Relaxed surfaces of Ru3OsSi4 (R3)

Miller indices refer to the conventional cell with roughly a = 6.7 Å, c = 8.2 Å. A slab's termination, or an adsorbate's site, needn't be the most stable one. Unless it was free, the lattice is the bulk crystal's, which may come from another functional.

A (10-11) slab (3 Os, 9 Ru and 12 Si atoms), relaxed in r2SCAN with the first 8 atoms held:
24
Lattice="4.7173 0 0 -0.0105 4.7173 0 0 0 27.3643" pbc="T T F"
Ru 3.516 1.158 11.927
Si 2.528 3.36 12.086
Si 0.983 0.985 12.906
Ru -0.002 3.516 13.077
Os 2.358 2.363 14.287
Si 3.354 0.161 14.455
Si 0.154 2.529 15.279
Ru 1.151 0.001 15.437
Ru 3.305 1.06 7.426
Si 2.544 3.439 7.47
Si 0.955 1.059 8.094
Ru 0.105 3.508 8.361
Si 3.347 0.156 9.674
Os 2.358 2.41 9.667
Si 0.131 2.568 10.565
Ru 1.161 0.029 10.733
Ru 3.505 1.132 16.628
Si 2.492 3.327 16.799
Si 0.953 0.983 17.689
Ru 4.699 3.463 17.698
Os 2.436 2.38 19
Si 3.318 0.107 19.266
Ru 0.93 0.106 19.935
Si 0.137 2.46 19.904

A (10-11) slab (3 Os, 9 Ru and 12 Si atoms), relaxed in r2SCAN with the first 8 atoms held:
24
Lattice="4.7173 0 0 -0.0105 4.7173 0 0 0 27.3623" pbc="T T F"
Os 2.358 2.363 11.927
Si 3.354 0.161 12.096
Si 0.154 2.529 12.919
Ru 1.151 0.001 13.077
Ru 3.505 1.148 14.285
Si 2.518 3.349 14.444
Si 0.973 0.975 15.264
Ru 4.705 3.505 15.435
Si 3.318 0.184 7.426
Os 2.579 2.545 7.469
Si 0.21 2.449 8.084
Ru 1.045 0.036 8.34
Ru 3.512 1.111 9.661
Si 2.548 3.396 9.694
Si 1.004 0.968 10.537
Ru 0.006 3.503 10.73
Os 2.349 2.371 16.633
Si 3.376 0.175 16.817
Ru 1.15 0.031 17.699
Si 0.162 2.507 17.701
Ru 3.396 1.114 19.007
Si 2.552 3.392 19.239
Si 0.952 1.027 19.89
Ru 0.208 3.375 19.936

A (01-12) slab (4 Os, 12 Ru and 16 Si atoms), relaxed in r2SCAN with the first 10 atoms held:
32
Lattice="4.7173 0 0 0 6.6788 0 0 0 27.2334" pbc="T T F"
Ru 4.705 1.67 11.936
Os 2.347 0 11.978
Ru 3.494 4.153 12.789
Si 0.143 6.096 12.797
Si 0.962 3.339 13.36
Si 3.333 1.662 13.874
Ru 1.13 0.855 14.455
Si 2.507 5.6 14.456
Os 2.336 3.339 15.31
Ru 4.694 5.01 15.268
Si 3.458 1.653 7.3
Ru 1.139 0.952 7.842
Si 2.474 5.65 7.909
Ru 0.068 5.098 8.607
Os 2.476 3.383 8.73
Si 0.172 2.797 9.235
Ru 3.509 0.803 9.529
Si 1.007 0.068 10.016
Si 3.36 4.995 10.502
Si 2.538 2.313 11.107
Ru 1.12 4.196 11.113
Ru 3.461 0.818 16.138
Si 0.144 2.695 16.139
Si 0.952 0.003 16.736
Si 3.351 4.881 17.205
Ru 1.112 4.158 17.72
Si 2.512 2.19 18.063
Ru 0.08 1.591 18.551
Os 2.401 6.539 18.615
Ru 3.443 4.067 19.416
Si 0.107 6.014 19.368
Si 1.021 3.365 19.954

A (11-20) slab (4 Os, 12 Ru and 16 Si atoms), relaxed in r2SCAN with the first 10 atoms held:
32
Lattice="4.7173 0 0 -0.0211 6.6638 0 0 0 27.2818" pbc="T T F"
Ru 1.161 2.506 11.955
Ru 3.516 4.171 11.996
Os 2.379 0.028 12.81
Si 0.983 4.742 12.81
Si 0.175 0.848 13.393
Si 2.539 2.506 13.889
Ru 0.009 3.318 14.479
Si 3.354 5.256 14.487
Ru 3.526 0.839 15.335
Ru 1.151 5.838 15.294
Si 2.422 2.549 7.295
Ru 0.025 3.229 7.854
Si 3.387 5.203 7.922
Ru 1.073 5.743 8.618
Ru 3.401 0.8 8.729
Si 0.974 1.368 9.226
Os 2.36 3.372 9.545
Si 0.125 4.114 10.046
Si 2.514 5.853 10.503
Si 3.35 1.871 11.131
Ru 0.016 6.651 11.125
Si 0.98 1.461 16.163
Os 2.389 3.364 16.179
Si 0.156 4.177 16.783
Si 2.501 5.914 17.222
Ru -0.004 6.646 17.727
Si 3.375 1.987 18.056
Ru 1.054 2.526 18.577
Ru 3.464 4.281 18.678
Os 2.391 0.135 19.409
Si 1.048 4.799 19.402
Si 0.039 0.685 20.008

A (11-23) slab (5 Os, 15 Ru and 20 Si atoms), relaxed in r2SCAN with the first 10 atoms held:
40
Lattice="4.7173 0 0 0.0105 10.5577 0 0 0 23.5416" pbc="T T F"
Si 0.154 0.245 10.008
Si 2.528 9.809 11.426
Ru 3.505 4.742 11.495
Os 2.358 7.394 11.522
Si 3.344 2.036 11.738
Si 0.973 3.789 11.78
Ru 1.14 1.086 12.035
Ru 4.715 8.993 12.01
Si 0.154 6.582 12.116
Si 2.518 5.588 13.533
Si 2.462 7.644 7.323
Ru 3.513 2.446 7.364
Si 3.458 10.55 7.53
Si 1.014 1.581 7.559
Os 2.462 5.236 7.586
Si 0.14 4.48 7.725
Ru 0.093 6.935 7.832
Ru 1.195 9.634 7.847
Si 2.556 3.497 9.32
Ru 3.507 8.975 9.386
Os 2.398 1.068 9.487
Si 3.384 6.233 9.603
Si 1.013 8.073 9.661
Ru 0.016 2.653 9.926
Ru 1.109 5.317 9.946
Ru 3.455 0.526 13.587
Os 2.358 3.176 13.607
Si 3.37 8.309 13.843
Si 0.976 10.169 13.931
Ru 0.025 4.758 14.042
Ru 1.128 7.398 14.14
Si 0.172 2.335 14.253
Ru 3.523 6.765 15.673
Os 2.424 9.448 15.679
Si 2.458 1.341 15.772
Si 3.366 4.262 15.949
Ru 0.057 0.599 15.976
Si 1.046 5.831 15.986
Ru 1.15 3.399 16.18
Si 0.093 8.745 16.223

A (3-1-21) slab (5 Os, 15 Ru and 20 Si atoms), relaxed in r2SCAN with the first 10 atoms held:
40
Lattice="4.7173 0 0 0.0316 10.5388 0 0 0 23.5498" pbc="T T F"
Si 3.386 6.08 10.005
Si 1.015 7.099 11.433
Ru 0.019 1.601 11.51
Ru 1.193 9.491 11.535
Si 2.55 2.557 11.813
Si 0.185 4.288 11.758
Ru 3.547 7.899 12.024
Os 2.389 5.25 12.051
Si 3.396 10.298 12.117
Si 0.994 0.779 13.545
Si 1.113 9.225 7.303
Ru 0.021 3.895 7.366
Si 0.095 6.354 7.529
Ru 1.096 1.086 7.569
Si 2.523 4.762 7.592
Si 3.431 1.832 7.773
Ru 3.484 9.918 7.843
Os 2.376 7.25 7.897
Si 0.977 2.852 9.296
Ru 0.049 7.91 9.417
Ru 1.129 5.265 9.503
Si 0.158 0.103 9.601
Si 2.552 8.831 9.711
Ru 3.522 3.68 9.936
Os 2.419 1.024 9.95
Ru 1.153 3.166 13.611
Ru 0.07 5.818 13.609
Si 0.172 8.556 13.871
Si 2.551 6.732 13.974
Ru 3.486 1.584 14.054
Si 3.349 4.001 14.224
Os 2.409 9.484 14.169
Ru 1.102 7.449 15.717
Ru 4.723 10.126 15.692
Si 1.052 5.013 15.811
Si 2.476 0.53 16.036
Si 0.098 2.117 16.03
Ru 3.454 5.721 15.996
Os 2.366 2.97 16.162
Si 3.454 8.133 16.224

A (02-21) slab (4 Os, 12 Ru and 16 Si atoms), relaxed in r2SCAN with the first 14 atoms held:
32
Lattice="6.6639 0 0 -3.317 5.7797 0 0 0 24.9713" pbc="T T F"
Si 4.164 0.201 10.537
Si 1.914 2.077 10.549
Si -1.925 4.974 10.535
Ru -0.029 0.957 11.331
Ru 4.16 2.438 11.332
Os 0.021 3.847 11.332
Si 2.498 4.333 12.31
Ru 2.487 0.49 12.661
Si 4.724 1.123 13.26
Si 0.832 2.13 13.262
Si -1.418 4.006 13.274
Ru 3.303 2.887 14.057
Ru 0.828 4.367 14.058
Os -3.311 5.776 14.058
Ru -0.841 2.416 7.364
Si 5.223 0.254 7.927
Si 1.339 2.954 7.877
Si 4.268 4.014 7.935
Ru 0.89 0.483 8.624
Os 3.3 1.861 8.634
Ru -0.014 4.865 8.624
Si -0.831 2.398 9.606
Ru 2.504 4.337 9.941
Si 2.476 0.458 15.01
Ru -0.843 2.422 15.182
Si 5.208 0.148 16.144
Si 4.167 4.084 16.142
Si 1.396 3.033 16.163
Ru 0.803 0.646 16.691
Os 3.435 1.862 16.669
Ru -0.133 4.753 16.697
Si -0.897 2.416 17.538

A (0001) slab (4 Os, 12 Ru and 16 Si atoms), relaxed in r2SCAN with the first 14 atoms held:
32
Lattice="6.6788 0 0 3.3394 5.784 0 0 0 24.9581" pbc="T T F"
Ru 2.525 0.471 10.92
Ru 5.008 1.952 10.92
Ru 2.484 3.362 10.92
Si 7.262 1.583 11.714
Si 4.418 4.488 11.714
Si 8.356 5.498 11.714
Os 6.679 3.856 12.313
Si 3.339 1.928 12.645
Ru 1.669 0.024 13.637
Ru 5.824 1.434 13.637
Ru 2.525 4.327 13.637
Si 7.758 2.56 14.431
Si 5.017 3.57 14.431
Si 7.262 5.439 14.431
Si 0 0 7.418
Ru 5.958 2.32 8.292
Ru 8.37 4 8.292
Ru 5.709 5.249 8.292
Si 4.404 0.603 8.856
Si 1.66 1.669 8.856
Si 3.955 3.512 8.856
Os 0 0 9.792
Si 6.679 3.856 9.931
Os 3.339 1.928 15.021
Si 0 0 15.314
Ru 5.85 2.469 16.344
Ru 8.294 3.832 16.344
Ru 5.892 5.267 16.344
Si 4.489 0.571 17.072
Si 1.59 1.611 17.072
Si 3.939 3.602 17.072
Os 0 0 17.55

A (21-31) slab (5 Os, 15 Ru and 20 Si atoms), relaxed in r2SCAN with the first 16 atoms held:
40
Lattice="4.7173 0 0 -0.0316 10.5388 0 0 0 25.3355" pbc="T T F"
Ru 0.009 1.56 10.811
Ru 3.495 9.476 10.838
Si 0.154 5.882 11.11
Si 3.354 3.396 11.433
Si 0.962 9.76 11.791
Si 2.518 7.298 12.106
Os 2.368 1.071 12.409
Ru 1.151 3.692 12.383
Ru 3.505 5.258 12.949
Ru -0.012 7.881 12.923
Si 0.164 1.663 13.222
Si 3.333 9.716 13.545
Si 0.973 5.542 13.902
Si 2.528 3.079 14.217
Os 2.347 7.391 14.52
Ru 1.13 10.012 14.495
Si 3.404 1.155 7.542
Si 2.409 5.177 8.005
Ru 1 1.57 8.145
Os 2.454 9.673 8.349
Ru 0.043 5.717 8.747
Ru 3.426 3.143 8.862
Si 0.132 9.991 8.865
Si 3.341 7.59 9.201
Si 0.996 3.488 9.549
Si 2.493 1.012 9.965
Ru 1.151 7.931 10.281
Os 2.352 5.339 10.383
Ru -0.009 3.615 14.932
Ru 3.531 1.024 15.062
Si 0.103 7.982 15.361
Si 3.37 5.459 15.766
Si 1.013 1.338 16.132
Si 2.523 9.491 16.432
Ru 1.06 5.781 16.461
Os 2.39 3.257 16.571
Ru 0.129 9.82 17.029
Ru 3.349 7.373 17.166
Si 0.018 3.696 17.309
Si 1.019 7.766 17.776

A (3-2-12) slab (6 Os, 18 Ru and 24 Si atoms), relaxed in r2SCAN with the first 16 atoms held:
48
Lattice="6.6639 0 0 0.0149 8.1767 0 0 0 25.1635" pbc="T T F"
Si 1.929 7.602 11.063
Os 0.021 1.355 11.212
Ru 4.16 0.027 11.681
Ru 5.834 4.082 11.657
Si 4.179 5.829 11.677
Si 2.498 2.14 11.972
Si 1.407 4.879 12.011
Ru 6.65 6.807 12.174
Si 5.246 2.153 12.99
Os 3.353 4.083 13.138
Si 0.832 0.38 13.603
Ru 0.828 2.755 13.608
Ru 2.502 6.81 13.584
Si 5.83 4.867 13.898
Si 4.739 7.607 13.937
Ru 3.303 1.358 14.1
Si 1.996 2.383 7.486
Os 0.238 3.933 7.672
Ru 4.257 2.805 7.935
Ru 5.937 6.793 7.858
Si 4.387 0.441 7.959
Si 2.486 4.823 8.073
Si 1.388 7.603 8.112
Ru 6.646 1.352 8.346
Si 5.154 4.939 8.987
Os 3.314 6.833 9.186
Ru 2.51 1.361 9.759
Si 0.881 3.15 9.819
Ru 0.835 5.524 9.802
Si 5.842 7.565 10.027
Si 4.729 2.177 10.139
Ru 3.311 4.116 10.263
Si 1.883 4.802 14.958
Os 0.025 6.809 15.084
Ru 5.828 1.336 15.387
Ru 4.171 5.518 15.44
Si 4.17 3.131 15.517
Si 2.53 7.641 15.756
Si 1.379 2.204 16.031
Ru 6.506 4.094 16.124
Os 3.446 1.339 16.959
Si 5.296 7.645 16.991
Ru 2.582 4.02 17.169
Ru 0.852 0.107 17.329
Si 1.022 5.874 17.421
Si 5.796 1.999 17.661
Si 4.727 4.904 17.661
Ru 3.286 6.821 17.756

A (12-32) slab (6 Os, 18 Ru and 24 Si atoms), relaxed in r2SCAN with the first 16 atoms held:
48
Lattice="6.6639 0 0 -0.0149 8.1767 0 0 0 25.1804" pbc="T T F"
Si 1.392 3.297 11.063
Ru 3.303 1.368 11.227
Ru 5.819 2.698 11.696
Si 5.815 5.072 11.706
Ru 4.145 6.82 11.673
Si 0.832 0.573 11.983
Si 1.899 6.036 12.033
Os 3.338 4.094 12.191
Si 4.724 0.57 12.99
Ru 6.62 6.817 13.154
Si 2.483 2.345 13.632
Ru 0.813 4.092 13.6
Ru 2.472 8.147 13.622
Si 4.149 6.022 13.909
Si 5.231 3.309 13.96
Os 0.006 1.366 14.117
Si 1.374 0.356 7.467
Ru 3.072 6.947 7.645
Ru 4.073 4.081 7.886
Ru 5.777 8.115 7.95
Si 5.638 2.295 7.953
Si 0.848 6.087 8.097
Si 1.96 3.274 8.203
Os 3.386 1.344 8.373
Si 4.837 5.98 8.942
Ru 0.032 4.069 9.199
Ru 0.834 1.362 9.775
Ru 2.502 5.387 9.808
Si 2.458 7.746 9.821
Si 4.178 3.317 10.043
Si 5.258 0.571 10.157
Os 0.01 6.791 10.283
Si 1.408 6.094 14.956
Ru 3.29 4.083 15.099
Ru 4.135 1.38 15.412
Ru 5.8 5.384 15.445
Si 5.799 7.765 15.547
Si 0.811 3.216 15.751
Si 1.895 0.523 16.048
Os 3.445 6.796 16.142
Ru 6.496 1.374 16.994
Si 4.654 3.228 17.007
Ru 0.712 6.86 17.182
Ru 2.429 2.61 17.354
Si 2.289 5.018 17.452
Si 4.115 0.698 17.67
Os 0.028 4.064 17.739
Si 5.234 5.982 17.675

A (10-10) slab (6 Os, 18 Ru and 24 Si atoms), relaxed in r2SCAN with the first 16 atoms held:
48
Lattice="6.6788 0 0 0 8.1524 0 0 0 25.1861" pbc="T T F"
Ru 5.824 5.435 11.066
Si 0.583 7.359 11.215
Si 1.677 1.924 11.274
Ru 5.008 0 11.584
Os 3.339 4.042 11.56
Si 3.339 6.427 11.56
Ru 5.865 2.718 12.031
Si 1.079 4.641 12.192
Ru 2.484 0 12.994
Si 3.923 1.924 13.143
Si 5.017 4.641 13.202
Si 0 0.992 13.488
Ru 1.669 2.718 13.512
Os 0 6.759 13.488
Ru 2.525 5.435 13.959
Si 4.418 7.359 14.12
Ru 5.79 8.146 7.418
Si 0.571 1.911 7.488
Si 1.708 4.821 7.503
Si 3.511 0.944 7.713
Os 3.392 6.695 7.851
Ru 5.08 2.76 8
Ru 5.986 5.448 8.19
Si 1.129 7.322 8.181
Ru 2.358 2.704 9.039
Si 3.92 4.587 9.139
Si 5.069 7.292 9.423
Si 0.009 3.684 9.626
Os 0.004 1.286 9.728
Ru 1.673 5.46 9.783
Ru 2.525 0.005 10.097
Si 4.382 2.002 10.224
Ru 5.814 2.687 14.899
Si 0.566 4.622 15.004
Si 1.678 7.367 15.144
Os 3.337 1.283 15.382
Si 3.353 3.665 15.38
Ru 5.003 5.428 15.413
Ru 5.817 8.127 15.987
Si 0.98 1.857 16.205
Ru 2.467 5.405 16.838
Si 3.889 7.319 17
Si 5.027 1.985 17.105
Os 0.083 3.99 17.22
Si 0.213 6.361 17.255
Ru 1.772 8.14 17.303
Ru 2.736 2.816 17.532
Si 4.478 4.385 17.701
